Relaxed structures from a DFT study of an adlayer of atomic H on Ir(111)

They can include metastable forms and reference structures, such as a clean host or a free molecule. Learned potentials proposed many of the starting structures, and made any amorphous part.

A slab (H4Ir96), relaxed in rev-vdW-DF2 with the first 64 atoms held:
100
Lattice="10.9144 0 0 -5.4572 9.4522 0 0 0 25" pbc="T T F"
Ir 1.364 0.788 6
Ir 4.093 0.788 6
Ir 6.822 0.788 6
Ir 9.55 0.788 6
Ir 0 3.151 6
Ir 2.729 3.151 6
Ir 5.457 3.151 6
Ir 8.186 3.151 6
Ir -1.364 5.514 6
Ir 1.364 5.514 6
Ir 4.093 5.514 6
Ir 6.822 5.514 6
Ir -2.729 7.877 6
Ir 0 7.877 6
Ir 2.729 7.877 6
Ir 5.457 7.877 6
Ir 0 0 8.228
Ir 2.729 0 8.228
Ir 5.457 0 8.228
Ir 8.186 0 8.228
Ir -1.364 2.363 8.228
Ir 1.364 2.363 8.228
Ir 4.093 2.363 8.228
Ir 6.822 2.363 8.228
Ir -2.729 4.726 8.228
Ir 0 4.726 8.228
Ir 2.729 4.726 8.228
Ir 5.457 4.726 8.228
Ir -4.093 7.089 8.228
Ir -1.364 7.089 8.228
Ir 1.364 7.089 8.228
Ir 4.093 7.089 8.228
Ir 0 1.575 10.456
Ir 2.729 1.575 10.456
Ir 5.457 1.575 10.456
Ir 8.186 1.575 10.456
Ir -1.364 3.938 10.456
Ir 1.364 3.938 10.456
Ir 4.093 3.938 10.456
Ir 6.822 3.938 10.456
Ir -2.729 6.301 10.456
Ir 0 6.301 10.456
Ir 2.729 6.301 10.456
Ir 5.457 6.301 10.456
Ir -4.093 8.664 10.456
Ir -1.364 8.664 10.456
Ir 1.364 8.664 10.456
Ir 4.093 8.664 10.456
Ir 1.364 0.788 12.684
Ir 4.093 0.788 12.684
Ir 6.822 0.788 12.684
Ir 9.55 0.788 12.684
Ir 0 3.151 12.684
Ir 2.729 3.151 12.684
Ir 5.457 3.151 12.684
Ir 8.186 3.151 12.684
Ir -1.364 5.514 12.684
Ir 1.364 5.514 12.684
Ir 4.093 5.514 12.684
Ir 6.822 5.514 12.684
Ir -2.729 7.877 12.684
Ir 0 7.877 12.684
Ir 2.729 7.877 12.684
Ir 5.457 7.877 12.684
Ir 2.738 0.002 14.905
Ir -1.363 2.359 14.898
Ir 1.373 2.372 14.904
Ir 4.099 2.367 14.905
Ir 6.827 2.365 14.904
Ir 0.015 4.726 14.914
Ir 2.729 4.731 14.927
Ir 5.458 4.72 14.909
Ir 8.189 4.717 14.908
Ir -1.348 7.075 14.911
Ir 1.378 7.087 14.919
Ir 4.088 7.074 14.911
Ir 6.821 7.079 14.898
Ir 0.017 9.449 14.911
Ir 2.725 9.444 14.909
Ir 5.455 9.447 14.909
Ir 0.004 1.561 17.076
Ir 2.743 1.557 17.077
Ir 5.456 1.572 17.075
Ir 8.208 1.569 17.073
Ir -1.354 3.927 17.076
Ir 4.114 3.916 17.078
Ir -2.717 6.305 17.076
Ir -0.011 6.295 17.078
Ir 2.75 6.294 17.15
Ir 5.479 6.306 17.076
Ir -4.08 8.659 17.077
Ir -1.365 8.657 17.079
Ir 4.12 8.666 17.077
Ir 1.371 3.918 17.158
Ir 6.834 3.932 17.167
Ir 1.369 8.668 17.158
H 2.801 6.28 18.749
H 1.375 3.89 18.758
H 6.852 3.917 18.767
H 1.382 8.676 18.758

A slab (H6Ir96), relaxed in rev-vdW-DF2 with the first 64 atoms held:
102
Lattice="10.9144 0 0 -5.4572 9.4522 0 0 0 25" pbc="T T F"
Ir 1.364 0.788 6
Ir 4.093 0.788 6
Ir 6.822 0.788 6
Ir 9.55 0.788 6
Ir 0 3.151 6
Ir 2.729 3.151 6
Ir 5.457 3.151 6
Ir 8.186 3.151 6
Ir -1.364 5.514 6
Ir 1.364 5.514 6
Ir 4.093 5.514 6
Ir 6.822 5.514 6
Ir -2.729 7.877 6
Ir 0 7.877 6
Ir 2.729 7.877 6
Ir 5.457 7.877 6
Ir 0 0 8.228
Ir 2.729 0 8.228
Ir 5.457 0 8.228
Ir 8.186 0 8.228
Ir -1.364 2.363 8.228
Ir 1.364 2.363 8.228
Ir 4.093 2.363 8.228
Ir 6.822 2.363 8.228
Ir -2.729 4.726 8.228
Ir 0 4.726 8.228
Ir 2.729 4.726 8.228
Ir 5.457 4.726 8.228
Ir -4.093 7.089 8.228
Ir -1.364 7.089 8.228
Ir 1.364 7.089 8.228
Ir 4.093 7.089 8.228
Ir 0 1.575 10.456
Ir 2.729 1.575 10.456
Ir 5.457 1.575 10.456
Ir 8.186 1.575 10.456
Ir -1.364 3.938 10.456
Ir 1.364 3.938 10.456
Ir 4.093 3.938 10.456
Ir 6.822 3.938 10.456
Ir -2.729 6.301 10.456
Ir 0 6.301 10.456
Ir 2.729 6.301 10.456
Ir 5.457 6.301 10.456
Ir -4.093 8.665 10.456
Ir -1.364 8.665 10.456
Ir 1.364 8.665 10.456
Ir 4.093 8.665 10.456
Ir 1.364 0.788 12.684
Ir 4.093 0.788 12.684
Ir 6.822 0.788 12.684
Ir 9.55 0.788 12.684
Ir 0 3.151 12.684
Ir 2.729 3.151 12.684
Ir 5.457 3.151 12.684
Ir 8.186 3.151 12.684
Ir -1.364 5.514 12.684
Ir 1.364 5.514 12.684
Ir 4.093 5.514 12.684
Ir 6.822 5.514 12.684
Ir -2.729 7.877 12.684
Ir 0 7.877 12.684
Ir 2.729 7.877 12.684
Ir 5.457 7.877 12.684
Ir 0.009 0.002 14.912
Ir 8.193 0.001 14.899
Ir -1.354 2.362 14.912
Ir 1.361 2.355 14.906
Ir 4.093 2.358 14.902
Ir 6.835 2.365 14.907
Ir -2.72 4.728 14.912
Ir -0.003 4.722 14.899
Ir 2.73 4.718 14.901
Ir 5.465 4.727 14.898
Ir -4.082 7.088 14.912
Ir -1.367 7.081 14.906
Ir 1.364 7.084 14.902
Ir 4.107 7.091 14.907
Ir -2.732 9.448 14.899
Ir 0.001 9.444 14.9
Ir 2.752 1.542 17.099
Ir 8.187 1.539 17.102
Ir 5.47 1.567 17.077
Ir -1.325 3.946 17.1
Ir 4.127 3.944 17.099
Ir 6.801 3.94 17.099
Ir 1.355 3.954 17.096
Ir 0.023 6.269 17.099
Ir 2.742 6.293 17.077
Ir 5.458 6.265 17.102
Ir -4.054 8.672 17.1
Ir -1.374 8.68 17.096
Ir 1.398 8.67 17.099
Ir 4.072 8.666 17.099
Ir 0.014 1.568 17.157
Ir -2.715 6.294 17.157
H 8.168 3.145 18.115
H 2.74 3.158 18.117
H 0.009 7.885 18.117
H 5.442 7.87 18.115
H 0.017 1.563 18.757
H -2.712 6.289 18.757

A slab (H6Ir96), relaxed in rev-vdW-DF2 with the first 64 atoms held:
102
Lattice="10.9144 0 0 -5.4572 9.4522 0 0 0 25" pbc="T T F"
Ir 1.364 0.788 6
Ir 4.093 0.788 6
Ir 6.822 0.788 6
Ir 9.55 0.788 6
Ir 0 3.151 6
Ir 2.729 3.151 6
Ir 5.457 3.151 6
Ir 8.186 3.151 6
Ir -1.364 5.514 6
Ir 1.364 5.514 6
Ir 4.093 5.514 6
Ir 6.822 5.514 6
Ir -2.729 7.877 6
Ir 0 7.877 6
Ir 2.729 7.877 6
Ir 5.457 7.877 6
Ir 0 0 8.228
Ir 2.729 0 8.228
Ir 5.457 0 8.228
Ir 8.186 0 8.228
Ir -1.364 2.363 8.228
Ir 1.364 2.363 8.228
Ir 4.093 2.363 8.228
Ir 6.822 2.363 8.228
Ir -2.729 4.726 8.228
Ir 0 4.726 8.228
Ir 2.729 4.726 8.228
Ir 5.457 4.726 8.228
Ir -4.093 7.089 8.228
Ir -1.364 7.089 8.228
Ir 1.364 7.089 8.228
Ir 4.093 7.089 8.228
Ir 0 1.575 10.456
Ir 2.729 1.575 10.456
Ir 5.457 1.575 10.456
Ir 8.186 1.575 10.456
Ir -1.364 3.938 10.456
Ir 1.364 3.938 10.456
Ir 4.093 3.938 10.456
Ir 6.822 3.938 10.456
Ir -2.729 6.301 10.456
Ir 0 6.301 10.456
Ir 2.729 6.301 10.456
Ir 5.457 6.301 10.456
Ir -4.093 8.665 10.456
Ir -1.364 8.665 10.456
Ir 1.364 8.665 10.456
Ir 4.093 8.665 10.456
Ir 1.364 0.788 12.684
Ir 4.093 0.788 12.684
Ir 6.822 0.788 12.684
Ir 9.55 0.788 12.684
Ir 0 3.151 12.684
Ir 2.729 3.151 12.684
Ir 5.457 3.151 12.684
Ir 8.186 3.151 12.684
Ir -1.364 5.514 12.684
Ir 1.364 5.514 12.684
Ir 4.093 5.514 12.684
Ir 6.822 5.514 12.684
Ir -2.729 7.877 12.684
Ir 0 7.877 12.684
Ir 2.729 7.877 12.684
Ir 5.457 7.877 12.684
Ir 0.003 0.007 14.915
Ir -1.353 2.364 14.92
Ir 1.36 2.358 14.911
Ir 4.101 2.355 14.9
Ir 6.84 2.367 14.906
Ir -2.723 4.723 14.918
Ir -0.002 4.726 14.916
Ir 2.725 4.722 14.904
Ir 5.474 4.72 14.899
Ir -4.079 7.081 14.909
Ir -1.355 7.069 14.916
Ir 1.359 7.088 14.916
Ir 4.102 7.085 14.912
Ir -2.717 9.439 14.903
Ir 0.013 9.438 14.908
Ir 2.729 9.448 14.907
Ir 2.768 1.558 17.074
Ir 5.462 1.567 17.07
Ir 8.184 1.558 17.071
Ir -1.37 3.937 17.097
Ir 1.413 3.941 17.093
Ir 4.099 3.924 17.07
Ir -2.721 6.3 17.146
Ir 0.022 6.299 17.144
Ir 2.759 6.28 17.076
Ir 5.455 6.295 17.073
Ir -4.069 8.647 17.072
Ir 4.103 8.636 17.071
Ir -1.361 8.672 17.076
Ir 0.018 1.518 17.224
Ir 6.821 3.921 17.151
Ir 1.383 8.663 17.153
H -0.017 3.086 18.14
H -2.715 6.302 18.746
H 0.054 6.274 18.744
H 0.055 1.076 18.76
H 6.832 3.884 18.751
H 1.415 8.674 18.754

A slab (H6Ir96), relaxed in rev-vdW-DF2 with the first 64 atoms held:
102
Lattice="10.9144 0 0 -5.4572 9.4522 0 0 0 25" pbc="T T F"
Ir 1.364 0.788 6
Ir 4.093 0.788 6
Ir 6.822 0.788 6
Ir 9.55 0.788 6
Ir 0 3.151 6
Ir 2.729 3.151 6
Ir 5.457 3.151 6
Ir 8.186 3.151 6
Ir -1.364 5.514 6
Ir 1.364 5.514 6
Ir 4.093 5.514 6
Ir 6.822 5.514 6
Ir -2.729 7.877 6
Ir 0 7.877 6
Ir 2.729 7.877 6
Ir 5.457 7.877 6
Ir 0 0 8.228
Ir 2.729 0 8.228
Ir 5.457 0 8.228
Ir 8.186 0 8.228
Ir -1.364 2.363 8.228
Ir 1.364 2.363 8.228
Ir 4.093 2.363 8.228
Ir 6.822 2.363 8.228
Ir -2.729 4.726 8.228
Ir 0 4.726 8.228
Ir 2.729 4.726 8.228
Ir 5.457 4.726 8.228
Ir -4.093 7.089 8.228
Ir -1.364 7.089 8.228
Ir 1.364 7.089 8.228
Ir 4.093 7.089 8.228
Ir 0 1.575 10.456
Ir 2.729 1.575 10.456
Ir 5.457 1.575 10.456
Ir 8.186 1.575 10.456
Ir -1.364 3.938 10.456
Ir 1.364 3.938 10.456
Ir 4.093 3.938 10.456
Ir 6.822 3.938 10.456
Ir -2.729 6.301 10.456
Ir 0 6.301 10.456
Ir 2.729 6.301 10.456
Ir 5.457 6.301 10.456
Ir -4.093 8.665 10.456
Ir -1.364 8.665 10.456
Ir 1.364 8.665 10.456
Ir 4.093 8.665 10.456
Ir 1.364 0.788 12.684
Ir 4.093 0.788 12.684
Ir 6.822 0.788 12.684
Ir 9.55 0.788 12.684
Ir 0 3.151 12.684
Ir 2.729 3.151 12.684
Ir 5.457 3.151 12.684
Ir 8.186 3.151 12.684
Ir -1.364 5.514 12.684
Ir 1.364 5.514 12.684
Ir 4.093 5.514 12.684
Ir 6.822 5.514 12.684
Ir -2.729 7.877 12.684
Ir 0 7.877 12.684
Ir 2.729 7.877 12.684
Ir 5.457 7.877 12.684
Ir -1.35 2.362 14.912
Ir 1.367 2.361 14.91
Ir 4.095 2.362 14.909
Ir 6.838 2.365 14.908
Ir -2.717 4.727 14.913
Ir 0.005 4.723 14.9
Ir 2.732 4.725 14.91
Ir 5.462 4.725 14.895
Ir -4.085 7.085 14.91
Ir -1.359 7.079 14.913
Ir 1.373 7.078 14.912
Ir 4.1 7.085 14.908
Ir -5.45 9.449 14.908
Ir -2.725 9.449 14.895
Ir 0.007 9.437 14.908
Ir 2.736 9.448 14.895
Ir 2.754 1.538 17.099
Ir 8.194 1.534 17.099
Ir 5.476 1.565 17.077
Ir -1.324 3.944 17.098
Ir 1.351 3.946 17.096
Ir 4.138 3.936 17.099
Ir 6.803 3.942 17.099
Ir 0.016 6.265 17.098
Ir 5.47 6.296 17.073
Ir -4.081 8.656 17.073
Ir -1.376 8.68 17.099
Ir 1.404 8.678 17.099
Ir 4.108 8.656 17.07
Ir 0.016 1.548 17.165
Ir -2.73 6.303 17.162
Ir 2.761 6.301 17.165
H 2.731 3.15 18.112
H 8.182 3.149 18.111
H -0.001 7.881 18.111
H 0.025 1.536 18.765
H -2.726 6.301 18.762
H 2.776 6.3 18.765

A slab (H6Ir96), relaxed in rev-vdW-DF2 with the first 64 atoms held:
102
Lattice="10.9144 0 0 -5.4572 9.4522 0 0 0 25" pbc="T T F"
Ir 1.364 0.788 6
Ir 4.093 0.788 6
Ir 6.822 0.788 6
Ir 9.55 0.788 6
Ir 0 3.151 6
Ir 2.729 3.151 6
Ir 5.457 3.151 6
Ir 8.186 3.151 6
Ir -1.364 5.514 6
Ir 1.364 5.514 6
Ir 4.093 5.514 6
Ir 6.822 5.514 6
Ir -2.729 7.877 6
Ir 0 7.877 6
Ir 2.729 7.877 6
Ir 5.457 7.877 6
Ir 0 0 8.228
Ir 2.729 0 8.228
Ir 5.457 0 8.228
Ir 8.186 0 8.228
Ir -1.364 2.363 8.228
Ir 1.364 2.363 8.228
Ir 4.093 2.363 8.228
Ir 6.822 2.363 8.228
Ir -2.729 4.726 8.228
Ir 0 4.726 8.228
Ir 2.729 4.726 8.228
Ir 5.457 4.726 8.228
Ir -4.093 7.089 8.228
Ir -1.364 7.089 8.228
Ir 1.364 7.089 8.228
Ir 4.093 7.089 8.228
Ir 0 1.575 10.456
Ir 2.729 1.575 10.456
Ir 5.457 1.575 10.456
Ir 8.186 1.575 10.456
Ir -1.364 3.938 10.456
Ir 1.364 3.938 10.456
Ir 4.093 3.938 10.456
Ir 6.822 3.938 10.456
Ir -2.729 6.301 10.456
Ir 0 6.301 10.456
Ir 2.729 6.301 10.456
Ir 5.457 6.301 10.456
Ir -4.093 8.665 10.456
Ir -1.364 8.665 10.456
Ir 1.364 8.665 10.456
Ir 4.093 8.665 10.456
Ir 1.364 0.788 12.684
Ir 4.093 0.788 12.684
Ir 6.822 0.788 12.684
Ir 9.55 0.788 12.684
Ir 0 3.151 12.684
Ir 2.729 3.151 12.684
Ir 5.457 3.151 12.684
Ir 8.186 3.151 12.684
Ir -1.364 5.514 12.684
Ir 1.364 5.514 12.684
Ir 4.093 5.514 12.684
Ir 6.822 5.514 12.684
Ir -2.729 7.877 12.684
Ir 0 7.877 12.684
Ir 2.729 7.877 12.684
Ir 5.457 7.877 12.684
Ir 4.096 2.347 14.907
Ir 6.831 2.349 14.899
Ir -1.36 2.357 14.905
Ir 1.365 2.35 14.903
Ir -2.716 4.723 14.902
Ir 0 4.722 14.904
Ir 2.728 4.731 14.906
Ir 5.467 4.729 14.903
Ir -4.083 7.094 14.908
Ir -1.357 7.091 14.901
Ir 1.369 7.091 14.902
Ir 4.097 7.098 14.897
Ir -2.721 9.446 14.92
Ir 0.009 9.443 14.915
Ir 2.739 9.445 14.919
Ir 5.458 9.448 14.92
Ir -0.014 1.589 17.096
Ir 2.74 1.626 17.131
Ir 5.497 1.595 17.098
Ir 8.188 1.582 17.073
Ir 6.821 3.934 17.071
Ir 1.384 3.952 17.076
Ir 4.108 3.951 17.074
Ir -2.719 6.263 17.098
Ir 0.027 6.285 17.072
Ir 2.743 6.281 17.072
Ir 5.458 6.277 17.074
Ir -4.116 8.63 17.124
Ir -1.31 8.626 17.127
Ir -1.355 3.934 17.158
Ir 1.385 8.648 17.159
Ir 4.099 8.649 17.153
H 1.343 0.83 18.14
H 4.103 0.829 18.134
H -2.737 7.845 18.143
H -1.348 3.913 18.759
H 1.389 8.632 18.758
H 4.123 8.636 18.752

A slab (H6Ir96), relaxed in rev-vdW-DF2 with the first 64 atoms held:
102
Lattice="10.9144 0 0 -5.4572 9.4522 0 0 0 25" pbc="T T F"
Ir 1.364 0.788 6
Ir 4.093 0.788 6
Ir 6.822 0.788 6
Ir 9.55 0.788 6
Ir 0 3.151 6
Ir 2.729 3.151 6
Ir 5.457 3.151 6
Ir 8.186 3.151 6
Ir -1.364 5.514 6
Ir 1.364 5.514 6
Ir 4.093 5.514 6
Ir 6.822 5.514 6
Ir -2.729 7.877 6
Ir 0 7.877 6
Ir 2.729 7.877 6
Ir 5.457 7.877 6
Ir 0 0 8.228
Ir 2.729 0 8.228
Ir 5.457 0 8.228
Ir 8.186 0 8.228
Ir -1.364 2.363 8.228
Ir 1.364 2.363 8.228
Ir 4.093 2.363 8.228
Ir 6.822 2.363 8.228
Ir -2.729 4.726 8.228
Ir 0 4.726 8.228
Ir 2.729 4.726 8.228
Ir 5.457 4.726 8.228
Ir -4.093 7.089 8.228
Ir -1.364 7.089 8.228
Ir 1.364 7.089 8.228
Ir 4.093 7.089 8.228
Ir 0 1.575 10.456
Ir 2.729 1.575 10.456
Ir 5.457 1.575 10.456
Ir 8.186 1.575 10.456
Ir -1.364 3.938 10.456
Ir 1.364 3.938 10.456
Ir 4.093 3.938 10.456
Ir 6.822 3.938 10.456
Ir -2.729 6.301 10.456
Ir 0 6.301 10.456
Ir 2.729 6.301 10.456
Ir 5.457 6.301 10.456
Ir -4.093 8.664 10.456
Ir -1.364 8.664 10.456
Ir 1.364 8.664 10.456
Ir 4.093 8.664 10.456
Ir 1.364 0.788 12.684
Ir 4.093 0.788 12.684
Ir 6.822 0.788 12.684
Ir 9.55 0.788 12.684
Ir 0 3.151 12.684
Ir 2.729 3.151 12.684
Ir 5.457 3.151 12.684
Ir 8.186 3.151 12.684
Ir -1.364 5.514 12.684
Ir 1.364 5.514 12.684
Ir 4.093 5.514 12.684
Ir 6.822 5.514 12.684
Ir -2.729 7.877 12.684
Ir 0 7.877 12.684
Ir 2.729 7.877 12.684
Ir 5.457 7.877 12.684
Ir -1.352 2.361 14.903
Ir 1.367 2.356 14.923
Ir 4.096 2.355 14.893
Ir 6.84 2.358 14.917
Ir -2.716 4.723 14.928
Ir 0.003 4.719 14.908
Ir 2.737 4.718 14.912
Ir 5.471 4.724 14.91
Ir -4.08 7.088 14.903
Ir -1.362 7.082 14.923
Ir 1.368 7.081 14.893
Ir 4.111 7.084 14.917
Ir -5.445 9.449 14.928
Ir -2.726 9.445 14.908
Ir 0.009 9.444 14.912
Ir 2.742 9.45 14.91
Ir 0.013 1.568 17.146
Ir 2.762 1.566 17.073
Ir 5.468 1.57 17.073
Ir 8.196 1.561 17.073
Ir -1.34 3.926 17.075
Ir 4.113 3.926 17.071
Ir -2.716 6.294 17.146
Ir 0.034 6.292 17.073
Ir 2.739 6.296 17.073
Ir 5.467 6.287 17.073
Ir -4.069 8.652 17.075
Ir 1.384 8.652 17.071
Ir 1.388 3.939 17.16
Ir 6.832 3.918 17.159
Ir 4.104 8.645 17.159
Ir -1.34 8.665 17.16
H 0.031 1.555 18.746
H -2.697 6.281 18.746
H 1.421 3.941 18.759
H 6.852 3.885 18.759
H 4.124 8.611 18.759
H -1.308 8.667 18.759

A slab (H6Ir96), relaxed in rev-vdW-DF2 with the first 64 atoms held:
102
Lattice="10.9144 0 0 -5.4572 9.4522 0 0 0 25" pbc="T T F"
Ir 1.364 0.788 6
Ir 4.093 0.788 6
Ir 6.822 0.788 6
Ir 9.55 0.788 6
Ir 0 3.151 6
Ir 2.729 3.151 6
Ir 5.457 3.151 6
Ir 8.186 3.151 6
Ir -1.364 5.514 6
Ir 1.364 5.514 6
Ir 4.093 5.514 6
Ir 6.822 5.514 6
Ir -2.729 7.877 6
Ir 0 7.877 6
Ir 2.729 7.877 6
Ir 5.457 7.877 6
Ir 0 0 8.228
Ir 2.729 0 8.228
Ir 5.457 0 8.228
Ir 8.186 0 8.228
Ir -1.364 2.363 8.228
Ir 1.364 2.363 8.228
Ir 4.093 2.363 8.228
Ir 6.822 2.363 8.228
Ir -2.729 4.726 8.228
Ir 0 4.726 8.228
Ir 2.729 4.726 8.228
Ir 5.457 4.726 8.228
Ir -4.093 7.089 8.228
Ir -1.364 7.089 8.228
Ir 1.364 7.089 8.228
Ir 4.093 7.089 8.228
Ir 0 1.575 10.456
Ir 2.729 1.575 10.456
Ir 5.457 1.575 10.456
Ir 8.186 1.575 10.456
Ir -1.364 3.938 10.456
Ir 1.364 3.938 10.456
Ir 4.093 3.938 10.456
Ir 6.822 3.938 10.456
Ir -2.729 6.301 10.456
Ir 0 6.301 10.456
Ir 2.729 6.301 10.456
Ir 5.457 6.301 10.456
Ir -4.093 8.664 10.456
Ir -1.364 8.664 10.456
Ir 1.364 8.664 10.456
Ir 4.093 8.664 10.456
Ir 1.364 0.788 12.684
Ir 4.093 0.788 12.684
Ir 6.822 0.788 12.684
Ir 9.55 0.788 12.684
Ir 0 3.151 12.684
Ir 2.729 3.151 12.684
Ir 5.457 3.151 12.684
Ir 8.186 3.151 12.684
Ir -1.364 5.514 12.684
Ir 1.364 5.514 12.684
Ir 4.093 5.514 12.684
Ir 6.822 5.514 12.684
Ir -2.729 7.877 12.684
Ir 0 7.877 12.684
Ir 2.729 7.877 12.684
Ir 5.457 7.877 12.684
Ir -1.353 2.356 14.899
Ir 1.365 2.356 14.922
Ir 4.097 2.363 14.898
Ir 6.834 2.359 14.917
Ir -2.72 4.72 14.915
Ir 0.008 4.717 14.91
Ir 2.741 4.721 14.911
Ir 5.469 4.728 14.921
Ir -1.363 7.083 14.915
Ir 1.378 7.084 14.894
Ir 4.111 7.084 14.925
Ir 6.822 7.087 14.904
Ir -2.73 9.444 14.913
Ir 0.007 9.448 14.909
Ir 2.741 9.447 14.913
Ir -5.45 9.451 14.924
Ir 0.009 1.571 17.144
Ir 2.757 1.565 17.075
Ir 5.464 1.57 17.073
Ir 8.193 1.564 17.072
Ir -1.351 3.938 17.073
Ir 4.102 3.92 17.073
Ir -2.71 6.295 17.074
Ir 0.017 6.294 17.073
Ir 2.722 6.297 17.075
Ir 5.47 6.29 17.146
Ir -4.067 8.651 17.073
Ir 1.375 8.654 17.073
Ir 1.386 3.94 17.16
Ir 6.84 3.917 17.162
Ir -1.349 8.657 17.17
Ir 4.094 8.656 17.154
H 0.023 1.562 18.744
H 5.502 6.278 18.746
H 1.42 3.947 18.76
H 6.882 3.881 18.761
H -1.323 8.64 18.769
H 4.09 8.646 18.754

A slab (H6Ir96), relaxed in rev-vdW-DF2 with the first 64 atoms held:
102
Lattice="10.9144 0 0 -5.4572 9.4522 0 0 0 25" pbc="T T F"
Ir 1.364 0.788 6
Ir 4.093 0.788 6
Ir 6.822 0.788 6
Ir 9.55 0.788 6
Ir 0 3.151 6
Ir 2.729 3.151 6
Ir 5.457 3.151 6
Ir 8.186 3.151 6
Ir -1.364 5.514 6
Ir 1.364 5.514 6
Ir 4.093 5.514 6
Ir 6.822 5.514 6
Ir -2.729 7.877 6
Ir 0 7.877 6
Ir 2.729 7.877 6
Ir 5.457 7.877 6
Ir 0 0 8.228
Ir 2.729 0 8.228
Ir 5.457 0 8.228
Ir 8.186 0 8.228
Ir -1.364 2.363 8.228
Ir 1.364 2.363 8.228
Ir 4.093 2.363 8.228
Ir 6.822 2.363 8.228
Ir -2.729 4.726 8.228
Ir 0 4.726 8.228
Ir 2.729 4.726 8.228
Ir 5.457 4.726 8.228
Ir -4.093 7.089 8.228
Ir -1.364 7.089 8.228
Ir 1.364 7.089 8.228
Ir 4.093 7.089 8.228
Ir 0 1.575 10.456
Ir 2.729 1.575 10.456
Ir 5.457 1.575 10.456
Ir 8.186 1.575 10.456
Ir -1.364 3.938 10.456
Ir 1.364 3.938 10.456
Ir 4.093 3.938 10.456
Ir 6.822 3.938 10.456
Ir -2.729 6.301 10.456
Ir 0 6.301 10.456
Ir 2.729 6.301 10.456
Ir 5.457 6.301 10.456
Ir -4.093 8.664 10.456
Ir -1.364 8.664 10.456
Ir 1.364 8.664 10.456
Ir 4.093 8.664 10.456
Ir 1.364 0.788 12.684
Ir 4.093 0.788 12.684
Ir 6.822 0.788 12.684
Ir 9.55 0.788 12.684
Ir 0 3.151 12.684
Ir 2.729 3.151 12.684
Ir 5.457 3.151 12.684
Ir 8.186 3.151 12.684
Ir -1.364 5.514 12.684
Ir 1.364 5.514 12.684
Ir 4.093 5.514 12.684
Ir 6.822 5.514 12.684
Ir -2.729 7.877 12.684
Ir 0 7.877 12.684
Ir 2.729 7.877 12.684
Ir 5.457 7.877 12.684
Ir 0.004 0.003 14.912
Ir 8.189 0.003 14.911
Ir -1.353 2.368 14.924
Ir 1.358 2.363 14.904
Ir 4.102 2.356 14.902
Ir 6.844 2.37 14.909
Ir -2.717 4.72 14.938
Ir -0.007 4.727 14.92
Ir 2.723 4.724 14.911
Ir 5.477 4.722 14.903
Ir -4.076 7.078 14.912
Ir -1.356 7.068 14.918
Ir 1.358 7.087 14.918
Ir 4.102 7.087 14.912
Ir -2.716 9.44 14.902
Ir 0.013 9.44 14.91
Ir 2.75 1.568 17.073
Ir 5.458 1.57 17.071
Ir 8.19 1.56 17.074
Ir -1.346 3.922 17.141
Ir 1.397 3.928 17.074
Ir 4.095 3.928 17.073
Ir -2.728 6.314 17.148
Ir 0.027 6.295 17.139
Ir 2.76 6.286 17.078
Ir 5.454 6.302 17.075
Ir 4.109 8.649 17.073
Ir -4.077 8.66 17.073
Ir -1.362 8.677 17.075
Ir 0.019 1.555 17.158
Ir 6.812 3.924 17.152
Ir 1.383 8.668 17.156
H -1.322 3.895 18.74
H -2.721 6.341 18.748
H 0.071 6.278 18.739
H 0.055 1.515 18.758
H 6.806 3.886 18.752
H 1.423 8.682 18.756
